Relaxed point defects in Mg3SbAs2K3 (Cmme)

Each is one defect in a periodic cell, named by the atoms that it adds and removes. Nearby atoms may have rearranged, and its site needn't be the most stable one. Unless it was free, the lattice is the bulk crystal's, which may come from another functional.

One As vacancy (As11K18Mg18Sb6, charge -3), relaxed in HSE06:
53
Lattice="6.5445 0 -7.8693 -3.2723 9.8224 -7.8693 3.2723 9.8224 7.8693" pbc="T T T"
K 3.389 8.252 -12.892
K 3.3 11.424 -10.505
As 0.096 11.323 -9.415
Sb 3.255 14.771 -9.445
As 3.316 8.226 -9.333
Mg 4.949 16.561 -7.967
Mg 4.948 3.189 -7.912
Mg 4.925 6.647 -7.933
Mg 1.673 6.66 -7.874
Mg 1.633 9.799 -7.94
Mg 4.93 9.821 -7.85
Mg -1.614 9.885 -7.889
Mg 1.47 12.989 -7.888
Mg 4.901 13.03 -7.866
As 0.045 8.185 -6.456
As 6.577 8.249 -6.416
As 3.284 11.441 -6.426
Sb 3.26 4.946 -6.289
Sb 6.576 14.785 -6.317
Mg 6.663 1.735 -6.095
K 0.03 4.976 -5.174
K 3.3 14.793 -5.209
K 6.566 5.042 -5.136
K 3.268 8.218 -5.062
K 0.108 11.439 -5.052
K 6.616 11.438 -5.072
K 3.299 1.664 -5.02
K -0.034 8.31 -2.888
K 6.566 8.261 -2.887
K 3.275 11.417 -2.9
K 3.336 18.112 -2.917
K -0.039 14.688 -2.806
K 6.562 14.76 -2.788
K 3.219 4.762 -2.655
Sb -0.042 5.015 -1.693
As 6.465 11.455 -1.674
Sb 3.287 14.747 -1.682
As 0.014 17.972 -1.685
As 3.292 8.244 -1.499
As 0.043 11.444 -1.425
Mg 8.34 9.965 -0.178
Mg 1.647 6.584 -0.051
Mg 4.978 9.881 -0.099
Mg 4.96 13.026 -0.075
Mg 1.661 16.538 -0.108
Mg 4.936 6.706 0.028
Mg 1.681 9.825 -0.011
Mg 1.682 13.021 -0.026
As 6.667 8.366 1.397
As 3.331 11.458 1.43
Sb 3.329 5.012 1.618
K 3.333 8.298 2.796
K 3.465 11.539 5.155

One As vacancy (As11K18Mg18Sb6, charge -2, atomic moments summing to 1 μB), relaxed in HSE06:
53
Lattice="6.5445 0 -7.8693 -3.2723 9.8224 -7.8693 3.2723 9.8224 7.8693" pbc="T T T"
K 3.259 8.183 -12.831
K 3.256 11.42 -10.766
Sb 3.277 14.737 -9.482
As 0.017 11.446 -9.356
As 3.273 8.225 -9.319
Mg 4.919 6.622 -7.906
Mg 1.598 9.835 -7.895
Mg 4.898 9.818 -7.879
Mg 1.613 12.996 -7.9
Mg 4.9 12.997 -7.87
Mg 4.901 16.503 -7.896
Mg 1.647 6.662 -7.836
Mg -1.785 9.946 -7.771
Mg 5.097 2.988 -7.699
As -0.018 8.242 -6.43
As 6.552 8.228 -6.421
As 3.274 11.427 -6.401
Sb 3.301 4.884 -6.289
Sb 6.547 14.739 -6.265
K 0.024 4.938 -5.171
K 6.563 5.021 -5.108
K 3.269 8.223 -5.054
K 3.281 14.758 -5.134
K 3.165 1.57 -4.977
K 0.076 11.415 -5.019
K 6.552 11.398 -5.042
K -0.026 8.269 -2.889
K 3.282 11.405 -2.852
K 6.57 8.264 -2.837
K 3.251 18.114 -2.801
K 3.268 4.857 -2.746
K -0.011 14.717 -2.745
K 6.577 14.67 -2.689
Sb 0.022 4.949 -1.664
Sb 3.276 14.742 -1.607
As 3.271 8.227 -1.507
As 0.009 11.426 -1.454
As 6.516 11.391 -1.533
As -0.038 18.015 -1.534
Mg 1.64 6.637 -0.059
Mg 4.904 6.655 -0.004
Mg 1.647 9.817 -0.014
Mg 4.932 9.818 -0.049
Mg 1.65 13 -0.003
Mg 4.961 12.975 -0.035
Mg 1.621 16.533 -0.03
Mg 1.544 3.096 0.086
Mg 8.24 9.874 0.069
As 3.283 11.419 1.45
As 6.51 8.204 1.476
Sb 3.288 4.94 1.606
K 3.285 8.243 2.827
K 3.242 11.413 5.069
